Relaxed crystal structures

AgS2Cl6 (P-1), relaxed in r2SCAN+rVV10:
{"group": "P-1", "cell": {"a": 3.934, "b": 7.321, "c": 8.209, "alpha": 78.46, "beta": 77.04, "gamma": 88.39}, "sites": [["Ag", "1a", 0, 0, 0], ["S", "2i", 0.3358, 0.2451, 0.7574], ["Cl", "2i", 0.088, 0.4861, 0.7852], ["Cl", "2i", 0.2592, 0.2023, 0.5332], ["Cl", "2i", 0.3279, 0.1521, 0.1572]]}

Cs2NaAgCl6 (Fm-3m), relaxed in r2SCAN+rVV10:
{"group": "Fm-3m", "cell": {"a": 10.388}, "sites": [["Cs", "8c", 0.25, 0.25, 0.25], ["Ag", "4a", 0, 0, 0], ["Na", "4b", 0.5, 0.5, 0.5], ["Cl", "24e", 0.2396, 0, 0]]}

AgCuCl4 (P-1), relaxed in r2SCAN+rVV10:
{"group": "P-1", "cell": {"a": 3.872, "b": 6.893, "c": 5.949, "alpha": 73.09, "beta": 83.68, "gamma": 63.94}, "sites": [["Ag", "1a", 0, 0, 0], ["Cu", "1c", 0, 0.5, 0], ["Cl", "2i", 0.7741, 0.2619, 0.2461], ["Cl", "2i", 0.7725, 0.7268, 0.2445]]}

Ag2NiCl6 (C2/m), relaxed in r2SCAN+rVV10:
{"group": "C2/m", "cell": {"a": 6.655, "b": 10.646, "c": 6.299, "beta": 116.52}, "sites": [["Ni", "2a", 0, 0, 0], ["Ag", "4g", 0, 0.3291, 0], ["Cl", "4i", 0.7726, 0, 0.2236], ["Cl", "8j", 0.2311, 0.1587, 0.2557]]}

AgNiCl4 (P-1), relaxed in r2SCAN+rVV10:
{"group": "P-1", "cell": {"a": 6.114, "b": 7.472, "c": 6.204, "alpha": 68.63, "beta": 102.57, "gamma": 92.44}, "sites": [["Ag", "2i", 0.2556, 0.1276, 0.0091], ["Ni", "2i", 0.7543, 0.3815, 0.0094], ["Cl", "2i", 0.1418, 0.7942, 0.224], ["Cl", "2i", 0.623, 0.5529, 0.228], ["Cl", "2i", 0.6346, 0.0872, 0.2591], ["Cl", "2i", 0.1154, 0.3384, 0.253]]}

AgCoCl4 (P-1), relaxed in r2SCAN+rVV10:
{"group": "P-1", "cell": {"a": 5.757, "b": 7.856, "c": 5.961, "alpha": 66.78, "beta": 97.86, "gamma": 84.87}, "sites": [["Ag", "2i", 0.3173, 0.0344, 0.1388], ["Co", "2i", 0.7658, 0.3895, 0.0185], ["Cl", "2i", 0.0931, 0.7608, 0.1959], ["Cl", "2i", 0.5944, 0.5475, 0.2143], ["Cl", "2i", 0.6993, 0.1142, 0.2963], ["Cl", "2i", 0.1265, 0.3467, 0.2486]]}
